Relaxed structures from a DFT study of an O vacancy near the interface of Si4O5N2 on Si(001)

They can include metastable forms and reference structures, such as a clean host or a free molecule. Learned potentials proposed many of the starting structures, and made any amorphous part.

A periodic cell (H6N22O53Si154, charge -2), relaxed in r2SCAN:
235
Lattice="11.5491 0 0 0 11.5491 0 -0.5436 -0.5228 28.8671" pbc="T T T"
O 10.916 7.291 0.155
O 0.415 11.343 0.258
O 3.309 11.322 0.298
Si 10.321 11.422 0.491
Si 2.198 3.56 0.649
Si 9.303 3.837 0.562
O 5.154 6.024 0.58
Si 4.576 7.535 0.642
Si 4.95 11.257 0.625
Si 5.197 3.284 0.827
Si 9.474 7.452 1.008
Si 2.279 7.586 1.013
Si 1.853 11.351 1.104
Si 9.565 1.782 1.798
O 5.572 8.082 1.806
Si 5.476 5.236 2.032
Si 1.794 5.522 2.016
Si 9.56 9.588 1.954
Si 5.49 1.456 2.127
Si 1.839 1.827 2.217
Si 9.382 5.511 2.219
Si 5.546 9.667 2.278
Si 1.825 9.427 2.371
Si 7.59 1.724 3.246
Si 11.357 1.854 3.399
Si 7.394 5.604 3.411
Si 11.405 5.562 3.421
Si 7.626 9.652 3.384
Si 3.652 5.56 3.499
Si 11.346 9.456 3.51
Si 3.699 1.729 3.619
Si 3.698 9.566 3.729
Si 7.491 3.648 4.734
Si 7.506 7.609 4.708
Si 7.592 -0.063 4.812
Si 11.356 7.499 4.816
Si 11.37 11.448 4.785
Si 3.698 3.688 4.913
Si 11.376 3.702 4.851
Si 3.698 7.515 4.876
Si 3.65 11.449 5.044
Si 9.411 7.534 6.143
Si 9.482 -0.105 6.193
Si 1.742 3.687 6.233
Si 5.643 3.682 6.219
Si 9.413 3.704 6.158
Si 1.736 7.539 6.192
Si 5.643 7.56 6.185
Si 5.664 11.431 6.22
Si 1.678 11.432 6.254
Si 9.425 5.63 7.539
Si 1.715 9.476 7.543
Si 9.447 9.482 7.509
Si 1.726 1.785 7.608
Si 5.625 1.773 7.592
Si 9.456 1.798 7.566
Si 1.74 5.629 7.576
Si 5.641 5.63 7.552
Si 5.619 9.488 7.552
Si 3.68 1.759 8.924
Si 7.538 1.768 8.942
Si 3.693 5.639 8.921
Si 7.535 5.639 8.946
Si 11.355 5.638 8.935
Si 3.655 9.497 8.885
Si 7.543 9.5 8.912
Si 11.358 9.495 8.912
Si 11.365 1.784 8.958
Si -0.178 -0.15 10.323
Si 3.66 -0.16 10.295
Si 7.525 -0.152 10.325
Si -0.17 3.701 10.302
Si 3.684 3.682 10.271
Si 7.522 3.69 10.277
Si -0.175 7.596 10.283
Si 3.658 7.591 10.269
Si 7.536 7.592 10.283
Si 1.771 3.666 11.646
Si 5.601 3.691 11.635
Si 9.436 3.653 11.622
Si 9.464 7.631 11.64
Si 5.588 7.664 11.606
Si 1.762 -0.158 11.694
Si 5.567 -0.152 11.669
Si 9.454 -0.141 11.697
Si 1.747 7.579 11.662
Si 9.48 5.63 12.841
Si 5.545 5.702 12.852
Si 5.57 1.765 13.028
Si 1.754 5.604 12.965
Si 1.745 1.764 13.075
Si 9.439 1.775 13.072
Si 1.791 9.481 13.09
Si 5.619 9.53 13.111
Si 9.445 9.514 13.102
Si 7.521 5.779 14.06
Si -0.217 5.473 14.256
Si 3.697 5.687 14.314
Si 7.484 1.721 14.412
Si 3.681 1.822 14.446
Si -0.156 9.477 14.439
Si -0.187 1.727 14.461
Si 3.712 9.471 14.524
Si 7.546 9.65 14.544
Si 7.336 3.859 15.307
Si -0.127 7.401 15.532
Si 7.523 7.563 15.594
Si 3.756 -0.096 15.817
Si -0.26 3.642 15.836
Si 3.617 3.818 15.752
Si -0.233 -0.179 15.88
Si 3.733 7.49 15.876
Si 7.671 -0.018 16.098
Si 9.079 3.885 16.767
Si 5.628 4.457 16.807
Si 9.485 7.125 16.772
Si 5.779 6.806 16.948
Si 1.682 6.89 16.92
Si 1.759 0.175 17.007
H 1.765 1.673 17.084
Si 1.702 4.394 17.053
Si 5.607 -0.041 17.308
N 9.285 5.464 17.415
Si 9.719 0.13 17.672
O 8.363 2.796 17.861
O 1.368 7.841 18.239
O 5.372 10.119 18.229
N 5.662 1.347 18.443
O 6.054 3.959 18.358
N 9.772 7.668 18.424
O 1.963 3.733 18.55
O 6.279 6.994 18.515
Si 6.915 2.609 18.622
O 9.539 10.296 18.554
Si 9.701 6.039 18.942
Si 1.833 -0.064 19.332
Si 9.403 8.963 19.445
O 11.126 5.461 19.459
N 3.551 -0.105 19.622
O 3.416 8.666 19.576
Si 4.425 9.944 19.556
Si 1.806 8.371 19.69
Si 4.529 1.321 19.786
Si 10.786 1.271 19.922
N 1 1.476 19.899
Si 7.142 7.084 19.882
Si 1.882 3.026 20.007
N 7.805 8.687 20.02
O 7.38 2.336 20.141
N 8.486 5.944 20.124
N 1.182 9.984 20.055
N 3.445 2.512 20.562
O 1.364 7.095 20.69
O 7.542 -0.289 20.831
O 10.107 2.466 20.841
Si 0.442 5.701 20.815
O 10.379 9.008 20.803
O 5.404 9.709 20.827
O 10.6 -0.01 20.917
H 6.156 6.86 20.941
O 1.299 4.281 20.973
Si 7.009 9.752 21.076
Si -0.1 10.194 21.183
Si 7.022 1.195 21.255
N 5.342 1.166 21.354
Si 9.014 5.647 21.723
N 10.747 5.873 22.029
H 2.865 0.521 22.091
Si 3.844 1.611 22.064
Si 9.252 2.657 22.228
O 8.638 4.151 22.208
O 7.979 1.662 22.474
O 8.097 6.684 22.568
O 7.315 9.27 22.61
O 0.549 10.378 22.673
Si 7.23 7.814 23.317
O 5.641 7.425 23.365
O 10.19 2.434 23.523
O 3.924 2.053 23.637
H 1.242 4.719 23.733
Si 10.958 6.164 23.714
O 10.801 7.749 24.068
Si 1.014 10.895 24.162
H 7.081 4.379 24.335
N 0.862 5.465 24.3
O 3.229 8.093 24.33
O 2.524 -0.072 24.374
O 9.648 5.536 24.46
O 0.067 0.564 24.629
Si 4.71 7.517 24.686
Si 3.584 1.047 24.912
Si 10.491 1.679 24.918
N 7.836 7.753 24.919
N 0.88 9.488 25.123
N 7.11 4.958 25.163
Si 8.385 6.091 25.318
Si 10.906 8.76 25.339
O 4.924 0.284 25.407
O 4.603 6.032 25.371
O 9.792 9.924 25.418
Si 2.199 8.506 25.537
O 9.212 0.93 25.575
N 5.38 8.629 25.813
O 11 2.802 25.951
Si 1.35 5.551 25.958
Si 7.061 8.839 26.032
N 7.277 10.561 26.014
O 3.032 1.957 26.128
Si 5.736 5.148 26.166
O 1.81 7.08 26.204
Si 8.905 11.027 26.233
O 2.481 4.473 26.378
Si 5.935 -0.073 26.649
O 2.962 9.388 26.642
O 10.881 7.92 26.715
N 5.1 3.677 26.785
N 8.871 6.163 26.94
Si 3.405 3.292 27.013
N 0.004 5.26 26.996
Si 4.455 9.108 27.169
O 6.495 1.307 27.287
Si -0.393 3.617 27.336
O 6.299 6.045 27.407
Si 10.461 6.515 27.423
O 7.456 8.389 27.547
O 9.239 11.025 27.819
Si 6.08 2.757 27.93
N 5.102 10.545 27.87
Si 7.631 6.803 27.953
O 0.737 2.841 28.174
O 4.368 7.881 28.197
O 9.888 3.584 28.299
O 7.439 3.454 28.457
H 1.215 7.312 28.525
N 3.195 2.991 28.72

A periodic cell (H6N22O53Si154, charge -1, net moment 1 μB), relaxed in r2SCAN:
235
Lattice="11.5491 0 0 0 11.5491 0 -0.5436 -0.5228 28.8671" pbc="T T T"
O 10.916 7.293 0.157
O 3.308 11.327 0.309
O 0.406 11.351 0.276
Si 10.312 11.426 0.489
Si 2.193 3.561 0.643
Si 9.302 3.843 0.563
O 5.151 6.028 0.584
Si 4.574 7.54 0.645
Si 4.95 11.258 0.621
Si 5.195 3.287 0.824
Si 9.473 7.453 1.003
Si 2.276 7.59 1.01
Si 1.851 11.354 1.109
Si 9.564 1.79 1.804
O 5.564 8.081 1.821
Si 5.473 5.239 2.032
Si 1.792 5.527 2.014
Si 9.557 9.588 1.952
Si 5.488 1.46 2.129
Si 1.838 1.831 2.221
Si 9.38 5.517 2.221
Si 5.541 9.669 2.28
Si 1.822 9.428 2.372
Si 7.587 1.726 3.254
Si 11.356 1.861 3.405
Si 7.392 5.608 3.412
Si 11.404 5.564 3.423
Si 7.622 9.656 3.385
Si 3.65 5.564 3.499
Si 11.342 9.46 3.509
Si 3.698 1.731 3.623
Si 3.694 9.571 3.732
Si 7.494 3.654 4.734
Si 7.502 7.613 4.705
Si 7.587 -0.06 4.814
Si 11.357 7.504 4.812
Si 11.368 11.452 4.783
Si 3.699 3.692 4.913
Si 11.378 3.707 4.854
Si 3.698 7.518 4.873
Si 3.645 11.453 5.046
Si 9.41 7.538 6.139
Si 9.48 -0.1 6.192
Si 1.745 3.69 6.235
Si 5.644 3.683 6.218
Si 9.415 3.708 6.16
Si 1.736 7.542 6.189
Si 5.642 7.563 6.184
Si 5.661 11.434 6.22
Si 1.673 -0.11 6.255
Si 9.423 5.635 7.54
Si 1.713 9.481 7.541
Si 9.447 9.486 7.51
Si 1.726 1.789 7.612
Si 5.626 1.776 7.594
Si 9.456 1.801 7.569
Si 1.744 5.635 7.578
Si 5.645 5.635 7.554
Si 5.619 9.49 7.553
Si 3.681 1.763 8.925
Si 7.539 1.77 8.944
Si 3.696 5.644 8.923
Si 7.536 5.642 8.949
Si 11.356 5.642 8.933
Si 3.654 9.503 8.881
Si 7.542 9.501 8.911
Si 11.359 9.496 8.91
Si 11.366 1.788 8.96
Si 3.662 -0.158 10.293
Si -0.175 -0.149 10.32
Si 7.528 -0.149 10.324
Si -0.171 3.705 10.3
Si 3.687 3.686 10.27
Si 7.525 3.693 10.278
Si -0.173 7.599 10.281
Si 3.66 7.602 10.269
Si 7.538 7.595 10.284
Si 1.772 3.67 11.645
Si 5.604 3.694 11.636
Si 9.438 3.656 11.623
Si 9.466 7.631 11.639
Si 5.59 7.669 11.611
Si 1.764 -0.157 11.695
Si 5.57 -0.15 11.669
Si 9.457 -0.14 11.694
Si 1.746 7.582 11.666
Si 9.482 5.631 12.842
Si 5.547 5.705 12.854
Si 5.574 1.767 13.028
Si 1.757 5.604 12.967
Si 1.748 1.767 13.072
Si 9.444 1.775 13.069
Si 1.792 9.486 13.098
Si 5.625 9.534 13.115
Si 9.45 9.516 13.099
Si 7.524 5.782 14.058
Si -0.215 5.472 14.254
Si 3.699 5.685 14.313
Si 7.489 1.721 14.409
Si 3.683 1.821 14.443
Si -0.159 9.477 14.444
Si -0.183 1.729 14.456
Si 3.718 9.469 14.525
Si 7.557 9.65 14.542
Si 7.339 3.86 15.302
Si -0.125 7.398 15.532
Si 7.529 7.564 15.595
Si 3.761 -0.097 15.814
Si -0.259 3.641 15.833
Si 3.62 3.817 15.751
Si -0.224 -0.172 15.881
Si 3.737 7.487 15.876
Si 7.671 -0.009 16.104
Si 9.078 3.879 16.766
Si 5.633 4.454 16.804
Si 9.489 7.115 16.776
Si 5.783 6.806 16.949
Si 1.685 6.889 16.921
Si 1.768 0.172 17.008
H 1.781 1.67 17.076
Si 1.705 4.389 17.055
Si 5.605 -0.041 17.313
N 9.287 5.455 17.413
Si 9.721 0.119 17.68
O 8.362 2.78 17.849
O 1.369 7.835 18.238
O 5.371 10.115 18.223
N 5.658 1.347 18.44
O 6.061 3.958 18.352
N 9.774 7.659 18.423
O 1.964 3.726 18.547
O 6.281 6.99 18.513
O 9.543 10.279 18.543
Si 6.916 2.604 18.62
Si 9.7 6.029 18.945
Si 1.834 -0.072 19.333
Si 9.404 8.952 19.447
O 11.127 5.453 19.457
N 3.551 -0.11 19.617
O 3.417 8.661 19.569
Si 4.426 9.938 19.555
Si 1.808 8.364 19.691
Si 4.526 1.318 19.787
Si 10.787 1.265 19.922
N 0.995 1.47 19.887
Si 7.141 7.078 19.884
Si 1.88 3.022 20.007
N 7.805 8.681 20.018
O 7.382 2.33 20.137
N 8.485 5.937 20.123
N 1.183 9.978 20.054
N 3.44 2.505 20.561
O 1.365 7.088 20.686
O 7.541 -0.293 20.824
O 10.101 2.458 20.829
Si 0.441 5.695 20.815
O 10.381 9 20.8
O 5.406 9.703 20.823
O 10.593 -0.023 20.899
H 6.152 6.854 20.94
O 1.296 4.274 20.971
Si 7.011 9.747 21.075
Si -0.101 10.188 21.183
Si 7.022 1.19 21.253
N 5.341 1.165 21.351
Si 9.014 5.643 21.724
N 10.746 5.871 22.028
H 2.868 0.515 22.091
Si 3.844 1.607 22.067
Si 9.252 2.652 22.224
O 8.64 4.145 22.204
O 7.98 1.656 22.47
O 8.094 6.68 22.567
O 7.317 9.267 22.608
O 0.543 10.385 22.671
Si 7.229 7.812 23.318
O 5.641 7.426 23.366
O 10.196 2.428 23.514
O 3.923 2.052 23.637
H 1.251 4.727 23.732
Si 10.957 6.164 23.714
O 10.796 7.749 24.067
Si 1.012 10.895 24.163
H 7.079 4.377 24.337
N 0.861 5.467 24.303
O 3.228 8.093 24.331
O 2.523 -0.073 24.375
O 9.648 5.534 24.459
O 0.068 0.564 24.636
Si 4.709 7.516 24.686
Si 3.582 1.046 24.913
Si 10.489 1.678 24.915
N 7.835 7.752 24.92
N 0.878 9.486 25.121
N 7.109 4.955 25.165
Si 8.385 6.088 25.317
Si 10.905 8.76 25.338
O 4.923 0.285 25.41
O 4.601 6.032 25.372
O 9.791 9.924 25.422
Si 2.197 8.506 25.538
O 9.207 0.93 25.569
N 5.379 8.628 25.815
O 10.989 2.804 25.951
Si 1.349 5.553 25.959
Si 7.061 8.839 26.032
N 7.275 10.561 26.016
O 3.031 1.956 26.131
Si 5.734 5.149 26.166
O 1.811 7.081 26.211
Si 8.903 11.03 26.229
O 2.48 4.474 26.383
Si 5.934 -0.072 26.649
O 2.96 9.387 26.645
O 10.88 7.92 26.715
N 5.098 3.677 26.788
N 8.87 6.161 26.941
Si 3.404 3.292 27.011
N 0.003 5.26 26.998
Si 4.454 9.109 27.168
O 6.495 1.306 27.294
Si -0.398 3.619 27.333
O 6.296 6.042 27.411
Si 10.46 6.515 27.422
O 7.456 8.389 27.548
O 9.236 11.034 27.819
Si 6.079 2.758 27.928
Si 7.628 6.802 27.949
N 5.101 10.547 27.872
O 0.73 2.837 28.175
O 4.373 7.89 28.207
O 9.89 3.591 28.308
O 7.435 3.455 28.468
H 1.211 7.314 28.523
N 3.191 2.992 28.722

A periodic cell (H6N22O53Si154, charge -1, net moment 1 μB), relaxed in r2SCAN:
235
Lattice="11.5491 0 0 0 11.5491 0 -0.5436 -0.5228 28.8671" pbc="T T T"
O 10.896 7.286 0.17
O 0.384 11.348 0.325
O 3.293 11.322 0.341
Si 9.287 3.836 0.564
O 5.138 6.023 0.602
Si 4.937 11.254 0.641
Si 10.29 11.391 0.551
Si 2.205 3.574 0.714
Si 4.564 7.535 0.663
Si 5.182 3.281 0.838
Si 9.454 7.443 1.014
Si 2.266 7.587 1.03
Si 1.837 11.352 1.141
Si 9.555 1.783 1.818
O 5.553 8.071 1.843
Si 5.465 5.234 2.047
Si 9.548 9.562 1.997
Si 5.479 1.456 2.146
Si 1.798 5.535 2.06
Si 9.377 5.506 2.228
Si 1.839 1.823 2.26
Si 5.53 9.661 2.297
Si 1.811 9.42 2.393
Si 7.579 1.713 3.269
Si 11.344 1.85 3.421
Si 7.388 5.593 3.421
Si 11.395 5.552 3.441
Si 7.607 9.642 3.409
Si 3.655 5.561 3.529
Si 11.337 9.44 3.537
Si 3.697 1.713 3.651
Si 3.685 9.559 3.75
Si 7.49 3.638 4.738
Si 7.492 7.596 4.715
Si 7.576 -0.072 4.829
Si 11.349 7.486 4.831
Si 11.355 11.439 4.794
Si 3.694 3.678 4.926
Si 11.366 3.691 4.865
Si 3.696 7.511 4.891
Si 3.638 11.436 5.067
Si 9.398 7.521 6.148
Si 1.733 3.667 6.235
Si 5.641 3.659 6.219
Si 9.404 3.689 6.169
Si 1.729 7.521 6.198
Si 5.637 7.546 6.197
Si 5.654 11.416 6.234
Si 9.47 11.434 6.203
Si 1.659 11.423 6.262
Si 9.408 5.616 7.547
Si 1.7 9.463 7.544
Si 9.436 9.469 7.518
Si 1.713 1.771 7.615
Si 5.619 1.759 7.601
Si 9.445 1.785 7.579
Si 1.73 5.607 7.574
Si 5.642 5.609 7.552
Si 5.614 9.472 7.562
Si 3.668 1.744 8.92
Si 3.684 5.601 8.898
Si 11.345 5.618 8.928
Si 3.642 9.482 8.875
Si 7.532 9.481 8.919
Si 11.348 9.474 8.912
Si 7.528 1.751 8.951
Si 11.356 1.77 8.965
Si 7.522 5.617 8.952
Si 3.645 7.555 10.222
Si -0.186 -0.17 10.318
Si 3.648 -0.173 10.28
Si 7.515 -0.167 10.326
Si -0.185 3.686 10.3
Si 3.669 3.663 10.265
Si 7.511 3.673 10.284
Si -0.184 7.571 10.274
Si 7.521 7.568 10.28
Si 1.757 3.648 11.646
Si 9.427 3.633 11.623
Si 5.582 3.666 11.632
Si 1.752 7.543 11.634
Si 5.553 7.626 11.579
Si 9.451 7.593 11.629
Si 1.757 -0.175 11.687
Si 5.549 -0.17 11.659
Si 9.445 -0.165 11.689
Si 9.477 5.602 12.849
Si 5.538 5.678 12.845
Si 5.552 1.747 13.027
Si 1.747 5.585 12.963
Si 1.805 9.442 13.049
Si 1.717 1.747 13.074
Si 9.429 1.754 13.063
Si 5.565 9.483 13.06
Si 9.434 9.476 13.069
Si 7.513 5.733 14.056
Si -0.217 5.443 14.264
Si 3.694 5.679 14.3
Si 7.468 1.685 14.392
Si 3.654 1.805 14.439
Si -0.135 9.437 14.357
Si 7.479 9.586 14.434
Si -0.211 1.682 14.463
Si 3.694 9.477 14.524
Si 7.353 3.82 15.323
Si -0.119 7.398 15.505
Si 7.517 7.543 15.556
Si 3.623 3.814 15.731
Si 11.221 -0.277 15.81
Si -0.262 3.61 15.845
Si 3.682 -0.086 15.85
Si 3.738 7.485 15.862
Si 7.605 -0.132 15.972
Si 9.1 3.91 16.792
Si 5.632 4.438 16.813
Si 9.489 7.16 16.754
Si 5.787 6.8 16.939
Si 1.685 6.903 16.914
Si 1.632 0.195 16.999
H 1.632 1.696 16.991
Si 1.717 4.396 17.035
Si 5.593 -0.034 17.285
Si 9.532 0.107 17.45
N 9.306 5.507 17.4
O 8.377 2.906 17.919
O 1.383 7.856 18.231
O 5.353 10.126 18.201
N 5.713 1.341 18.441
O 6.025 3.951 18.367
N 9.747 7.726 18.4
O 2.053 3.753 18.524
O 6.296 7.015 18.494
O 9.502 10.381 18.543
Si 6.944 2.631 18.649
Si 9.7 6.095 18.934
Si 1.812 0.009 19.336
Si 9.376 9.044 19.409
O 11.131 5.529 19.456
Si 4.418 9.988 19.541
N 3.545 -0.053 19.586
O 3.416 8.706 19.571
Si 1.807 8.421 19.679
Si 4.569 1.341 19.783
Si 7.139 7.131 19.875
N 1.108 1.581 19.998
Si 2.005 3.125 20.01
N 7.791 8.734 20.021
N 1.185 10.033 20.045
N 8.488 5.99 20.12
O 7.397 2.372 20.176
N 3.557 2.6 20.567
O 1.342 7.17 20.698
Si 0.443 5.762 20.813
O 10.351 9.089 20.772
O 5.404 9.774 20.808
O 7.592 -0.253 20.889
O 1.36 4.373 20.944
H 6.145 6.896 20.924
O 10.712 0.073 21.052
Si 7.006 9.801 21.085
Si -0.118 1.522 21.209
O 10.178 2.583 21.196
Si -0.081 10.199 21.196
Si 7.04 1.225 21.282
N 5.361 1.145 21.357
Si 8.993 5.709 21.728
N 10.738 5.89 22.036
H 2.875 0.593 22.072
Si 3.887 1.653 22.064
O 8.516 4.262 22.285
Si 9.133 2.784 22.438
O 7.895 1.737 22.558
O 8.109 6.784 22.558
O 7.267 9.319 22.629
O 0.603 10.286 22.688
Si 7.204 7.863 23.327
O 5.62 7.444 23.383
O 3.953 2.067 23.651
Si 10.946 6.188 23.723
O 9.962 2.585 23.802
H 1.194 4.701 23.763
O 10.807 7.772 24.087
Si 0.98 10.903 24.161
H 7.029 4.447 24.314
N 0.84 5.47 24.319
O 2.468 -0.015 24.389
O 3.2 8.117 24.355
O -0.049 0.549 24.536
O 9.629 5.578 24.472
Si 4.681 7.532 24.698
Si 3.563 1.071 24.916
N 7.809 7.778 24.934
Si 10.458 1.678 25.03
N 7.084 4.98 25.171
N 0.854 9.526 25.176
Si 8.359 6.117 25.323
O 4.883 0.282 25.435
O 4.573 6.047 25.386
Si 10.889 8.774 25.367
O 9.76 9.922 25.465
Si 2.169 8.526 25.563
O 9.224 0.934 25.767
N 5.351 8.637 25.835
O -0.426 2.729 26.047
Si 1.324 5.561 25.974
N 7.248 10.57 26.044
O 3.017 1.98 26.141
Si 7.031 8.848 26.052
Si 5.711 5.165 26.175
O 1.778 7.093 26.22
Si 8.878 11.002 26.309
O 2.454 4.49 26.423
Si 5.905 -0.065 26.664
O 10.861 7.92 26.737
O 2.936 9.389 26.683
N 5.078 3.693 26.807
Si 3.385 3.307 27.032
N -0.018 5.259 27.02
N 8.842 6.173 26.951
Si 4.433 9.113 27.19
O 6.466 1.315 27.308
Si -0.39 3.619 27.385
O 6.271 6.047 27.43
Si 10.434 6.514 27.432
O 7.422 8.394 27.57
Si 6.056 2.767 27.939
N 5.08 10.551 27.895
O 9.178 10.925 27.9
Si 7.603 6.809 27.961
O 4.36 7.894 28.233
O 0.685 2.862 28.304
O 9.835 3.583 28.273
O 7.4 3.461 28.506
H 1.196 7.295 28.542
N 3.175 2.995 28.747

A periodic cell (H6N22O53Si154, charge +1, net moment 1 μB), relaxed in r2SCAN:
235
Lattice="11.5491 0 0 0 11.5491 0 -0.5436 -0.5228 28.8671" pbc="T T T"
O 10.897 7.318 0.183
O 3.293 11.327 0.342
O 0.386 11.357 0.322
Si 10.293 11.41 0.544
Si 9.285 3.852 0.584
O 5.134 6.032 0.601
Si 4.935 11.265 0.649
Si 2.205 3.575 0.712
Si 4.559 7.544 0.664
Si 5.191 3.291 0.847
Si 9.455 7.459 1.032
Si 2.263 7.593 1.037
Si 1.837 11.357 1.142
Si 9.553 1.794 1.825
O 5.562 8.082 1.831
Si 5.465 5.248 2.048
Si 9.543 9.582 1.997
Si 1.792 5.538 2.058
Si 5.48 1.464 2.153
Si 9.373 5.519 2.244
Si 1.836 1.828 2.261
Si 5.53 9.668 2.298
Si 1.808 9.427 2.397
Si 7.579 1.72 3.277
Si 11.344 1.857 3.425
Si 7.382 5.606 3.429
Si 11.395 5.558 3.446
Si 7.605 9.653 3.412
Si 3.651 5.566 3.527
Si 11.333 9.45 3.537
Si 3.694 1.72 3.652
Si 3.684 9.563 3.749
Si 7.487 3.648 4.742
Si 7.489 7.608 4.718
Si 7.575 -0.065 4.834
Si 11.346 7.494 4.829
Si 11.354 11.446 4.796
Si 3.693 3.685 4.927
Si 11.366 3.698 4.87
Si 3.694 7.514 4.889
Si 3.638 11.441 5.066
Si 9.397 7.527 6.148
Si 9.47 -0.111 6.205
Si 1.735 3.674 6.238
Si 5.637 3.666 6.222
Si 9.403 3.695 6.171
Si 1.728 7.527 6.195
Si 5.634 7.551 6.197
Si 5.652 11.421 6.234
Si 1.66 11.427 6.261
Si 9.407 5.622 7.547
Si 1.7 9.466 7.541
Si 9.436 9.472 7.518
Si 1.714 1.775 7.614
Si 5.617 1.763 7.6
Si 9.445 1.788 7.578
Si 1.731 5.615 7.575
Si 5.639 5.617 7.555
Si 5.611 9.476 7.561
Si 3.668 1.746 8.918
Si 7.527 1.753 8.948
Si 3.682 5.613 8.904
Si 11.345 5.62 8.925
Si 3.64 9.484 8.873
Si 7.53 9.481 8.916
Si 11.35 9.474 8.909
Si 11.357 1.772 8.961
Si 7.521 5.62 8.953
Si 3.644 7.569 10.236
Si -0.182 -0.17 10.31
Si 3.647 -0.173 10.276
Si 7.513 -0.167 10.319
Si -0.183 3.687 10.295
Si 3.67 3.667 10.258
Si 7.511 3.673 10.28
Si -0.18 7.571 10.272
Si 7.52 7.571 10.28
Si 9.429 3.636 11.615
Si 1.761 3.652 11.637
Si 5.581 3.672 11.625
Si 1.745 7.541 11.647
Si 5.558 7.623 11.589
Si 9.454 7.585 11.622
Si 1.756 -0.177 11.684
Si 5.549 -0.17 11.652
Si 9.447 -0.167 11.675
Si 9.479 5.599 12.847
Si 5.539 5.673 12.852
Si 5.542 1.747 13.01
Si 9.432 1.749 13.045
Si 1.758 5.577 12.967
Si 1.733 1.748 13.058
Si 1.801 9.448 13.062
Si 5.557 9.489 13.062
Si 9.435 9.476 13.054
Si 7.517 5.724 14.053
Si -0.211 5.439 14.252
Si 3.701 5.667 14.313
Si -0.202 1.713 14.434
Si 7.465 1.705 14.361
Si 3.658 1.813 14.439
Si -0.154 9.401 14.365
Si 7.489 9.539 14.421
Si 3.692 9.458 14.533
Si 7.359 3.816 15.327
Si -0.124 7.369 15.526
Si 7.513 7.514 15.575
Si -0.231 -0.257 15.775
Si 3.691 -0.091 15.834
Si -0.247 3.616 15.839
Si 3.637 3.804 15.755
Si 7.492 -0.134 15.917
Si 3.74 7.471 15.875
Si 9.11 3.866 16.787
Si 5.654 4.424 16.826
Si 9.48 7.104 16.76
Si 1.69 6.897 16.923
Si 1.678 0.21 17.02
Si 1.723 4.399 17.038
Si 5.78 6.785 16.959
H 1.65 1.707 17.061
Si 9.477 -0.159 17.228
Si 5.554 -0.046 17.31
N 9.297 5.455 17.43
O 8.429 2.757 17.879
O 1.385 7.846 18.247
O 5.348 10.111 18.222
O 6.108 3.931 18.37
N 9.746 7.694 18.4
N 5.71 1.329 18.453
O 2.015 3.752 18.545
O 6.285 6.998 18.515
O 9.487 10.356 18.513
Si 6.978 2.585 18.637
Si 9.694 6.065 18.954
Si 1.857 -0.058 19.337
Si 9.357 8.999 19.403
O 11.129 5.505 19.481
N 3.561 -0.069 19.617
O 3.415 8.696 19.603
Si 4.433 9.963 19.572
Si 1.812 8.391 19.696
Si 4.572 1.343 19.797
Si 7.127 7.107 19.896
N 1.092 1.579 20.018
Si 2.011 3.167 20.036
N 7.783 8.719 20.021
N 8.486 5.978 20.14
N 1.18 10.017 20.055
O 7.457 2.319 20.159
Si 11.119 1.47 20.629
N 3.53 2.579 20.576
O 1.336 7.16 20.72
Si 0.427 5.762 20.845
O 10.345 9.077 20.756
O 5.412 9.765 20.838
O 7.595 -0.271 20.887
H 6.136 6.885 20.948
O 10.61 0.03 20.966
O 1.349 4.366 20.985
Si 7.016 9.78 21.109
O 10.186 2.615 21.162
Si -0.089 10.173 21.197
Si 7.051 1.206 21.284
N 5.372 1.173 21.358
Si 8.991 5.72 21.754
H 2.881 0.59 22.079
Si 3.895 1.651 22.091
N 10.732 5.888 22.057
O 8.521 4.251 22.278
O 7.933 1.71 22.549
Si 9.131 2.789 22.465
O 8.097 6.785 22.565
O 7.298 9.316 22.642
O 0.552 10.394 22.669
O 5.625 7.461 23.39
Si 7.207 7.865 23.36
O 3.956 2.075 23.66
O 10.055 2.569 23.74
H 1.231 4.745 23.774
Si 10.943 6.193 23.753
O 10.792 7.784 24.078
Si 0.988 10.925 24.182
H 7.01 4.471 24.32
N 0.84 5.487 24.338
O 3.205 8.122 24.349
O 2.482 -0.007 24.375
O -0.006 0.599 24.541
O 9.618 5.577 24.475
Si 4.684 7.54 24.71
Si 3.57 1.077 24.94
Si 10.47 1.698 25.041
N 7.817 7.784 24.954
N 0.855 9.526 25.142
N 7.084 4.987 25.186
O 4.892 0.292 25.439
O 4.576 6.052 25.387
Si 8.358 6.119 25.351
Si 10.882 8.786 25.363
O 9.771 9.951 25.446
Si 2.177 8.537 25.559
O 9.213 0.946 25.711
N 5.352 8.645 25.844
Si 1.333 5.58 25.998
N 7.251 10.577 26.046
O 3.009 1.993 26.145
O -0.471 2.775 26.05
Si 7.031 8.856 26.073
Si 5.708 5.173 26.192
O 1.785 7.114 26.229
Si 8.878 11.02 26.298
O 2.461 4.504 26.43
Si 5.911 -0.057 26.678
O 10.858 7.936 26.729
O 2.937 9.424 26.662
N 5.08 3.698 26.814
Si 3.388 3.317 27.047
N -0.013 5.283 27.034
N 8.847 6.181 26.97
Si 4.425 9.129 27.195
O 6.474 1.324 27.31
Si -0.388 3.646 27.406
O 6.271 6.062 27.438
Si 10.437 6.536 27.45
O 7.426 8.404 27.587
Si 6.065 2.776 27.947
N 5.081 10.561 27.901
O 9.198 10.969 27.883
Si 7.603 6.817 27.983
O 4.332 7.904 28.226
O 0.709 2.867 28.277
O 9.861 3.616 28.323
O 7.417 3.47 28.495
H 1.197 7.304 28.548
N 3.183 2.998 28.756
